Relaxed point defects in Nb3SiC (Cmcm)

Each is one defect in a periodic cell, named by the atoms that it adds and removes. Nearby atoms may have rearranged, and its site needn't be the most stable one. Unless it was free, the lattice is the bulk crystal's, which may come from another functional.

One interstitial H atom (C10HNb30Si10), relaxed in r2SCAN with the lattice free:
51
Lattice="0 0 8.2834 8.3275 -5.2331 0 8.3275 5.2331 0" pbc="T T T"
C 0.034 -0.021 0.008
C 3.374 -0.015 0.01
C 6.699 -0.007 0.019
C 10.024 -0.007 0.019
C 13.35 -0.015 0.01
Nb 8.362 -1.455 0.444
Nb 5.049 -1.435 0.463
Nb 11.674 -1.435 0.463
Nb 6.688 3.794 0.456
Nb 10.036 3.794 0.456
Nb 8.362 -4.685 2.084
Si 6.689 -2.725 2.084
Si 10.034 -2.725 2.084
H 8.362 -0.423 2.084
Nb 3.383 0.565 2.084
Nb 6.68 0.646 2.084
Nb 10.043 0.646 2.084
Nb 13.34 0.565 2.084
Si 5.007 2.583 2.084
Si 8.362 2.589 2.084
Si 11.716 2.583 2.084
Nb 8.362 -1.455 3.724
Nb 5.049 -1.435 3.705
Nb 11.674 -1.435 3.705
Nb 6.688 3.794 3.712
Nb 10.036 3.794 3.712
C 6.699 -0.007 4.149
C 10.024 -0.007 4.149
C 0.034 -0.021 4.16
C 3.374 -0.015 4.158
C 13.35 -0.015 4.158
Nb 6.698 -3.834 4.606
Nb 10.025 -3.834 4.606
Nb 5.026 1.41 4.599
Nb 8.362 1.42 4.612
Nb 11.697 1.41 4.599
Si 5.038 -2.58 6.226
Si 8.362 -2.592 6.226
Si 11.686 -2.58 6.226
Nb 3.371 -0.615 6.226
Nb 6.705 -0.605 6.226
Nb 10.018 -0.605 6.226
Nb 13.352 -0.615 6.226
Si 6.688 2.651 6.226
Si 10.035 2.651 6.226
Nb 8.362 4.609 6.226
Nb 6.698 -3.834 7.845
Nb 10.025 -3.834 7.845
Nb 8.362 1.42 7.84
Nb 5.026 1.41 7.852
Nb 11.697 1.41 7.852

One interstitial F atom (C16FNb48Si16), relaxed in r2SCAN with the lattice free:
81
Lattice="-6.6631 0 -8.2942 -6.6631 0 8.2942 6.6631 10.5008 0" pbc="T T T"
Nb -6.661 0.539 -6.229
Si -5.012 2.487 -6.229
F -3.331 4.782 -6.229
Nb -1.54 6.026 -6.229
Si -3.331 7.855 -6.229
Nb -6.634 3.838 -4.634
Nb -1.654 9.072 -4.604
Nb 1.687 9.082 -4.574
Nb -3.331 3.726 -4.424
C -4.991 5.268 -4.176
C -1.671 5.268 -4.176
C -3.331 0.011 -4.13
C 0.006 10.499 -4.143
Nb -8.312 1.42 -3.722
Nb -4.985 1.417 -3.666
Nb -3.331 6.682 -3.7
Nb 0.011 6.682 -3.714
Si -6.663 2.686 -2.081
Si 0.001 2.686 -2.081
Nb -8.338 4.646 -2.079
Nb -4.987 4.646 -2.084
Nb -1.675 4.646 -2.084
Si -4.999 7.924 -2.087
Si -1.663 7.924 -2.087
Si 1.664 7.924 -2.076
Nb -3.331 9.896 -2.109
Nb 0.001 9.896 -2.081
Nb 3.332 9.896 -2.054
Si -3.331 2.654 -2.005
Nb -11.648 1.417 -0.497
Nb -8.34 1.417 -0.497
Nb -3.331 6.676 -0.47
Nb 3.332 6.682 -0.463
Nb -5.013 1.42 -0.441
Nb -1.649 1.42 -0.441
Nb -6.652 6.682 -0.448
Nb -0.01 6.682 -0.448
C -9.994 0.011 -0.033
C -5.001 5.245 -0.002
C -1.661 5.245 -0.002
C -8.334 5.268 0.014
C 1.672 5.268 0.014
C -0.004 10.499 -0.019
C 3.332 10.496 0.001
Nb -9.994 3.726 0.261
Nb -4.976 9.082 0.411
Nb -1.686 9.082 0.411
Nb 1.656 9.072 0.441
Nb 5.009 9.072 0.441
Nb -6.691 3.838 0.471
Nb -3.331 3.832 0.465
Nb 0.029 3.838 0.471
Nb -9.994 0.548 2.066
Nb -6.664 0.539 2.066
Nb -3.331 0.589 2.066
Si -8.313 2.487 2.066
Si -5.01 2.553 2.066
Si -1.652 2.553 2.066
Nb -4.984 5.875 2.066
Nb -1.678 5.875 2.066
Nb 1.541 6.026 2.066
Si -6.588 7.93 2.066
Si -3.331 7.859 2.066
Si -0.074 7.93 2.066
Nb -6.691 3.838 3.66
Nb -3.331 3.832 3.667
Nb -1.686 9.082 3.721
Nb 1.656 9.073 3.69
C -5.001 5.245 4.134
C -1.661 5.245 4.134
C 3.332 10.496 4.131
C -0.004 10.499 4.151
Nb -8.34 1.417 4.628
Nb -5.013 1.42 4.572
Nb -3.331 6.676 4.601
Nb -0.01 6.682 4.58
Si -3.331 2.654 6.136
Nb -4.987 4.646 6.215
Si -1.663 7.924 6.218
Nb 0.001 9.896 6.213
C 0.006 10.499 8.275

One interstitial O atom (C16Nb48OSi16), relaxed in r2SCAN with the lattice free:
81
Lattice="-6.6515 0 -8.3017 -6.6515 0 8.3017 6.6515 10.5021 0" pbc="T T T"
Nb -6.653 0.509 -6.23
Si -5.019 2.457 -6.23
O -3.318 4.738 -6.23
Nb -1.646 5.942 -6.23
Nb -6.617 3.816 -4.627
Nb -1.648 9.05 -4.592
Nb 1.685 9.061 -4.589
Nb -3.318 3.756 -4.479
C -3.318 10.485 -4.157
C -4.981 5.257 -4.144
C -1.655 5.257 -4.144
C 0.017 10.48 -4.144
Nb -8.293 1.402 -3.722
Nb -4.971 1.399 -3.678
Nb -3.318 6.681 -3.672
Nb 0.006 6.663 -3.716
Si -6.644 2.661 -2.08
Si 0.008 2.661 -2.08
Nb -8.316 4.623 -2.088
Nb -4.971 4.623 -2.072
Nb -1.665 4.623 -2.072
Si -4.987 7.914 -2.07
Si -1.649 7.914 -2.07
Si 1.665 7.914 -2.089
Nb -3.318 9.886 -2.098
Nb 0.008 9.886 -2.08
Nb 3.334 9.886 -2.061
Si -3.318 2.64 -2.019
Nb -11.622 1.399 -0.481
Nb -8.316 1.399 -0.481
Nb -3.318 6.654 -0.457
Nb 3.334 6.681 -0.487
Nb -4.994 1.402 -0.438
Nb -1.642 1.402 -0.438
Nb -6.645 6.663 -0.443
Nb 0.01 6.663 -0.443
C -4.987 5.226 0.008
C -1.649 5.226 0.008
C -8.306 5.257 -0.015
C 1.67 5.257 -0.015
C -6.635 10.48 -0.016
C -3.318 10.489 -0.02
C -0.001 10.48 -0.016
C 3.334 10.485 -0.002
Nb -9.969 3.756 0.32
Nb 1.664 9.05 0.432
Nb 5.004 9.05 0.432
Nb -4.966 9.061 0.43
Nb -1.67 9.061 0.43
Nb -6.671 3.816 0.468
Nb -3.318 3.806 0.466
Nb 0.035 3.816 0.468
Nb -9.969 0.54 2.071
Nb -6.635 0.509 2.071
Nb -3.318 0.56 2.071
Si -8.269 2.457 2.071
Si -4.993 2.534 2.071
Si -1.643 2.534 2.071
Nb -4.979 5.855 2.071
Nb -1.657 5.855 2.071
Nb 1.662 5.942 2.071
Si -3.318 7.825 2.071
Si -6.6 7.875 2.071
Si -0.036 7.875 2.071
Si 3.334 7.887 2.071
Nb -6.671 3.816 3.675
Nb -3.318 3.806 3.676
Nb 1.664 9.05 3.71
Nb -1.67 9.061 3.712
C -4.987 5.226 4.135
C -1.649 5.226 4.135
C -3.318 10.489 4.162
C -0.001 10.48 4.158
Nb -8.316 1.399 4.623
Nb -4.994 1.402 4.58
Nb -3.318 6.654 4.599
Nb 0.01 6.663 4.586
Si -3.318 2.64 6.161
Nb -4.971 4.623 6.214
Si -1.649 7.914 6.212
Nb 0.008 9.886 6.222

One interstitial P atom (C16Nb48PSi16), relaxed in r2SCAN with the lattice free:
81
Lattice="-6.6821 0.006 -8.3086 -6.6821 -0.006 8.3086 6.6821 10.5343 -0.0077" pbc="T T T"
Nb -6.682 0.606 -6.254
Si -5.011 2.576 -6.264
Nb -1.653 5.861 -6.277
Si -3.315 7.862 -6.271
Nb -1.653 9.114 -4.656
Nb -6.827 3.733 -4.641
Nb -3.194 3.733 -4.641
Nb 1.671 9.103 -4.64
P -5.011 5.164 -4.24
C -1.651 5.275 -4.188
C 0.006 10.527 -4.196
Nb -8.375 1.412 -3.759
Nb -5.011 1.416 -3.725
Nb 0.003 6.698 -3.733
Nb -3.29 6.75 -3.687
Si -6.754 2.583 -2.102
Si -3.267 2.583 -2.102
Nb -8.386 4.621 -2.108
Nb -1.636 4.621 -2.108
C -5.011 6.467 -2.145
Si -1.668 7.987 -2.095
Si 1.671 7.955 -2.115
Si -5.011 8.258 -2.123
Nb 0.008 9.949 -2.12
Nb 3.334 9.949 -2.12
Nb -3.286 10.033 -2.118
Nb -5.011 4.389 -1.965
Nb -11.693 1.435 -0.465
Nb -8.361 1.414 -0.454
Nb -5.011 1.401 -0.482
Nb -1.66 1.414 -0.454
Nb -6.611 6.658 -0.549
Nb -3.411 6.658 -0.549
Nb -0.022 6.694 -0.501
Nb 3.365 6.694 -0.501
C 1.671 5.249 -0.101
C -8.331 5.26 -0.045
C -1.691 5.26 -0.045
C -6.671 10.527 -0.021
C -3.351 10.527 -0.021
C -0.005 10.508 -0.041
C 3.348 10.508 -0.041
C -5.011 5.179 0.081
Nb -10.018 3.826 0.423
Nb -6.693 3.796 0.416
Nb -3.328 3.796 0.416
Nb -0.004 3.826 0.423
Nb -5.011 9.13 0.421
Nb -1.677 9.097 0.414
Nb 1.671 9.082 0.403
Nb 5.019 9.097 0.414
Nb 1.671 5.959 1.881
Nb -6.677 0.56 2.031
Nb -3.345 0.56 2.031
Si -8.317 2.536 2.014
Si -5.011 2.538 2.043
Si -1.705 2.536 2.014
Nb -1.686 5.855 2.032
Si -6.677 7.843 2.029
Si -3.344 7.843 2.029
Si -0.024 7.856 2.038
Nb -10.022 0.6 2.054
Nb -5.011 5.88 2.063
Nb 1.671 9.137 3.637
Nb -6.659 3.825 3.658
Nb -3.362 3.825 3.658
Nb -1.687 9.108 3.653
C -5.011 5.264 4.118
C -1.688 5.269 4.121
C -3.345 10.521 4.113
C 0.011 10.52 4.095
C 3.331 10.52 4.095
Nb -8.328 1.406 4.55
Nb -5.011 1.428 4.56
Nb -3.342 6.692 4.575
Nb -0.049 6.744 4.622
Si -6.671 2.641 6.201
Si -3.351 2.641 6.201
Nb -5.011 4.635 6.181
Si -1.672 7.982 6.213
Nb -0.053 10.027 6.19

One interstitial Zn atom (C16Nb48Si16Zn), relaxed in r2SCAN with the lattice free:
81
Lattice="-6.7035 -0.0136 -8.3106 -6.7035 0.0136 8.3106 6.7035 10.5087 0.0173" pbc="T T T"
Nb -6.683 0.634 -6.257
Nb -1.638 5.772 -6.254
Si -3.351 7.583 -6.288
Si -5.019 2.608 -6.248
Nb -1.745 9.125 -4.713
Nb -6.686 3.837 -4.596
Nb -3.351 3.806 -4.595
Nb 1.656 9.085 -4.628
C -6.721 0.001 -4.187
C -5.014 5.258 -4.161
C -1.689 5.258 -4.161
C -10.055 0.044 -4.035
Nb -5.035 1.43 -3.723
Nb -8.355 1.455 -3.704
Nb -3.351 6.66 -3.736
Nb -0.005 6.683 -3.722
Nb 3.352 9.824 -2.242
Si -6.73 2.725 -2.124
Nb -5.009 4.638 -2.094
Nb -1.694 4.638 -2.094
Nb -8.375 4.689 -2.105
Si -5.019 7.929 -2.109
Si -1.684 7.929 -2.109
Si 1.654 7.924 -2.1
Nb -3.351 9.886 -2.055
Nb -0.013 9.906 -2.089
Si -3.351 2.61 -2.045
Nb -11.698 1.438 -0.483
Nb -8.411 1.438 -0.483
Nb -5.217 1.541 -0.481
Nb -1.486 1.541 -0.481
Nb -6.673 6.669 -0.486
Nb -3.351 6.671 -0.471
Nb -0.029 6.669 -0.486
Nb 3.352 6.653 -0.508
C -10.055 0.005 -0.019
C -8.389 5.272 -0.037
C -5.012 5.254 -0.021
C -1.69 5.254 -0.021
C 1.686 5.272 -0.037
C -6.669 10.499 -0.003
C -0.033 10.499 -0.003
Zn -3.351 0.07 0.058
Nb -10.055 3.829 0.425
Nb -6.733 3.85 0.406
Nb -3.351 3.828 0.439
Nb 0.03 3.85 0.406
Nb 1.539 8.973 0.469
Nb 5.166 8.973 0.469
Nb -5.003 9.082 0.458
Nb -1.699 9.082 0.458
C 3.352 9.415 1.866
Nb -10.055 0.645 2.047
Nb -6.723 0.648 2.054
Si -8.387 2.622 2.063
Si -5.109 2.701 2.065
Si -1.594 2.701 2.065
Nb -5.026 5.832 2.053
Nb -1.676 5.832 2.053
Nb 1.639 5.786 2.056
Si -6.685 7.792 2.089
Si -3.351 7.817 2.069
Si -0.017 7.792 2.089
Nb -3.351 0.941 2.324
Nb 1.746 9.138 3.598
Nb -6.72 3.851 3.715
Nb -3.351 3.874 3.688
Nb -1.655 9.098 3.683
C -10.055 0.025 4.07
C -6.685 0.015 4.124
C -5.035 5.288 4.138
C -1.667 5.288 4.138
Nb -8.371 1.443 4.587
Nb -5.051 1.468 4.607
Nb -3.351 6.709 4.583
Nb 0.006 6.697 4.588
Si -6.676 2.739 6.186
Si -3.351 2.737 6.214
Nb -5.031 4.703 6.205
Si -1.652 7.937 6.211
Nb 0.014 9.92 6.221

One interstitial S atom (C16Nb48SSi16), relaxed in r2SCAN with the lattice free:
81
Lattice="-6.688 -0.0275 -8.3157 -6.688 0.0275 8.3157 6.688 10.5218 0.0349" pbc="T T T"
Nb -6.696 0.625 -6.266
Si -5.04 2.623 -6.273
Nb -1.688 5.837 -6.265
Nb -6.681 3.846 -4.628
Nb -3.343 3.851 -4.638
Nb 1.562 9.011 -4.595
Nb -1.689 9.099 -4.623
C -6.718 -0.002 -4.198
C -4.998 5.262 -4.179
C -1.689 5.262 -4.179
Nb -8.372 1.435 -3.73
Nb -5.134 1.509 -3.723
Nb -3.343 6.69 -3.715
Nb -0.029 6.681 -3.717
Si -6.707 2.711 -2.082
Si -3.343 2.674 -2.096
Si 0.02 2.711 -2.082
Nb -8.359 4.662 -2.095
Nb -5.014 4.673 -2.093
Nb -1.672 4.673 -2.093
Si -5.013 7.948 -2.079
Si -1.673 7.948 -2.079
Si 1.572 7.986 -2.063
Nb -3.343 9.92 -2.08
Nb -0.039 9.965 -2.064
Nb 3.345 10.109 -1.913
Nb -11.705 1.463 -0.476
Nb -8.357 1.463 -0.476
Nb -6.682 6.701 -0.452
Nb -3.343 6.705 -0.451
Nb -0.004 6.701 -0.452
Nb 3.345 6.728 -0.511
Nb -5.044 1.499 -0.443
Nb -1.643 1.499 -0.443
C -10.031 0.008 -0.081
C -6.695 0.036 -0.02
C -8.372 5.294 -0.031
C -5.012 5.284 -0.028
C -1.674 5.284 -0.028
C 1.685 5.294 -0.031
C -3.343 0.083 0.073
Nb -10.031 3.861 0.416
Nb -6.687 3.866 0.423
Nb -3.343 3.867 0.431
Nb 0.001 3.866 0.423
Nb -5.014 9.112 0.467
Nb -1.672 9.112 0.467
Nb 1.668 9.158 0.483
Nb 5.021 9.158 0.483
Nb -10.031 0.782 1.876
Si -8.335 2.651 2.043
Nb -6.678 0.652 2.05
Nb -3.343 0.705 2.084
Si -5.031 2.64 2.056
Si -1.655 2.64 2.056
Nb -5.029 5.856 2.056
Nb -1.657 5.856 2.056
Nb 1.689 5.864 2.051
Si -6.712 7.834 2.057
Si -3.343 7.829 2.073
Si 0.026 7.834 2.057
Si 3.345 7.85 2.056
Nb -3.343 3.796 3.678
Nb -6.693 3.873 3.688
Nb -1.56 9.039 3.721
Nb 1.69 9.127 3.693
C -6.657 0.026 4.118
C -3.343 0.028 4.13
S -10.031 0.056 4.055
C -5.058 5.253 4.124
C -1.628 5.253 4.124
Nb -3.343 6.516 4.544
Nb -8.241 1.537 4.593
Nb -5.003 1.463 4.586
Nb 0.031 6.708 4.598
C -3.343 8.176 5.71
Si -3.343 2.72 6.215
Nb -5.015 4.689 6.22
Si -1.571 8.014 6.252
Nb 0.041 9.992 6.252
C -6.679 0.064 8.296

One interstitial N atom (C16NNb48Si16), relaxed in r2SCAN with the lattice free:
81
Lattice="-6.6497 0 -8.3158 -6.6497 0 8.3158 6.6497 10.4941 0" pbc="T T T"
Nb -6.662 0.527 -6.245
Si -5.034 2.482 -6.245
N -3.324 4.713 -6.245
Nb -1.708 5.91 -6.245
Nb -6.627 3.83 -4.63
Nb -1.658 9.061 -4.594
Nb 1.675 9.075 -4.608
Nb -3.324 3.806 -4.501
C -3.324 0.006 -4.158
C 0.012 10.492 -4.155
C -4.995 5.278 -4.136
C -1.653 5.278 -4.136
Nb -8.3 1.421 -3.734
Nb -4.98 1.418 -3.696
Nb -3.324 6.706 -3.667
Nb -0.004 6.676 -3.717
Si -6.649 2.676 -2.087
Si 0.001 2.676 -2.087
Nb -8.319 4.645 -2.108
Nb -4.98 4.645 -2.066
Nb -1.669 4.645 -2.066
Si -4.992 7.933 -2.07
Si -1.656 7.933 -2.07
Si 1.658 7.933 -2.103
Nb -3.324 9.906 -2.099
Nb 0.001 9.903 -2.087
Nb 3.325 9.906 -2.074
Si -3.324 2.659 -2.029
Nb -11.63 1.418 -0.478
Nb -8.318 1.418 -0.478
Nb -6.653 6.676 -0.457
Nb -3.324 6.67 -0.456
Nb 0.005 6.676 -0.457
Nb 3.325 6.706 -0.506
Nb -4.998 1.421 -0.44
Nb -1.651 1.421 -0.44
C -9.974 0.006 -0.016
C -3.324 0.005 -0.008
C -4.992 5.245 0.011
C -1.656 5.245 0.011
C -8.303 5.278 -0.038
C 1.655 5.278 -0.038
C -0.011 10.492 -0.018
Nb -9.974 3.806 0.328
Nb -4.975 9.075 0.434
Nb -1.674 9.075 0.434
Nb 1.66 9.061 0.421
Nb 4.991 9.061 0.421
Nb -6.671 3.83 0.457
Nb -3.324 3.819 0.466
Nb 0.022 3.83 0.457
Nb -6.636 0.527 2.071
Nb -9.974 0.574 2.071
Nb -3.324 0.576 2.071
Si -8.265 2.482 2.071
Si -4.999 2.552 2.071
Si -1.65 2.552 2.071
Nb -4.986 5.872 2.071
Nb -1.662 5.872 2.071
Nb 1.709 5.91 2.071
Si -3.324 7.84 2.071
Si -6.623 7.875 2.071
Si -0.026 7.875 2.071
Si 3.325 7.915 2.071
Nb -6.671 3.83 3.685
Nb -3.324 3.819 3.676
Nb -1.674 9.075 3.708
Nb 1.66 9.061 3.721
C -4.992 5.245 4.131
C -1.656 5.245 4.131
C -3.324 0.005 4.151
C -0.011 10.492 4.161
Nb -8.318 1.418 4.62
Nb -4.998 1.421 4.582
Nb -3.324 6.67 4.598
Nb 0.005 6.676 4.599
Si -3.324 2.659 6.172
Nb -4.98 4.645 6.208
Si -1.656 7.933 6.213
Nb 0.001 9.903 6.229
C 0.012 10.492 8.297

One interstitial B atom (BC16Nb48Si16), relaxed in r2SCAN with the lattice free:
81
Lattice="-6.6725 0.0335 -8.269 -6.6725 -0.0335 8.269 6.6725 10.5117 -0.043" pbc="T T T"
C -6.669 0.05 -8.238
Si -4.994 2.589 -6.261
Nb -1.644 5.893 -6.238
Si -3.301 7.866 -6.23
Si 0.004 7.896 -6.211
Nb -6.669 0.603 -6.13
Nb -6.669 3.903 -4.687
Nb -3.313 3.857 -4.655
Nb -1.657 9.121 -4.576
Nb 1.665 9.121 -4.576
C -4.999 5.275 -4.211
C -1.655 5.266 -4.185
C -3.328 0.032 -4.129
C -6.669 0.08 -3.866
Nb -8.395 1.532 -3.766
Nb -4.943 1.532 -3.766
Nb -3.349 6.696 -3.77
Nb 0.004 6.679 -3.717
B -6.669 1.022 -2.459
Si -3.33 2.706 -2.091
Si 0.004 2.694 -2.085
Si -6.669 2.924 -2.141
Nb -8.381 4.744 -2.126
Nb -4.956 4.744 -2.126
Nb -1.664 4.678 -2.114
Si -1.759 7.807 -2.1
Si 1.767 7.807 -2.1
Si -5.013 7.914 -2.109
Nb -3.364 9.874 -2.119
Nb 3.371 9.874 -2.119
Nb 0.004 9.512 -1.982
Nb -8.27 1.359 -0.581
Nb -5.067 1.359 -0.581
Nb -11.666 1.413 -0.471
Nb -1.671 1.413 -0.471
Nb 0.004 6.648 -0.49
Nb -6.669 6.693 -0.471
Nb -3.366 6.676 -0.454
Nb 3.374 6.676 -0.454
C -3.32 10.503 -0.064
C 3.328 10.503 -0.064
C -8.32 5.242 -0.033
C -5.018 5.242 -0.033
C -1.677 5.235 -0.035
C 1.685 5.235 -0.035
C 0.004 10.428 0.003
Nb -9.997 3.823 0.41
Nb -6.669 3.831 0.389
Nb -3.34 3.823 0.41
Nb 0.004 3.825 0.413
Nb -1.696 9.042 0.416
Nb 1.704 9.042 0.416
Nb -5.011 9.085 0.409
Nb 5.019 9.085 0.409
Nb -9.996 0.571 2.049
Nb -3.341 0.571 2.049
Si -8.326 2.545 2.007
Si -5.012 2.545 2.007
Si -1.671 2.556 2.008
Nb -5.02 5.86 2.031
Nb -1.682 5.875 2.009
Nb 1.689 5.875 2.009
Si -3.364 7.832 2.039
Si 0.004 7.814 2.022
Nb -6.669 0.57 2.057
Nb -6.669 3.799 3.646
Nb -3.352 3.824 3.614
Nb -1.662 9.064 3.635
Nb 1.669 9.064 3.635
C -3.337 -0.001 4.14
C -5.01 5.233 4.084
C -1.666 5.241 4.058
C 0.004 10.486 4.085
Nb -3.316 6.662 4.499
Nb 0.004 6.682 4.522
Nb -8.327 1.408 4.57
Nb -5.01 1.408 4.57
Si -3.335 2.673 6.178
Nb -5.001 4.644 6.155
Si -1.651 7.88 6.16
Nb 0.004 9.88 6.159
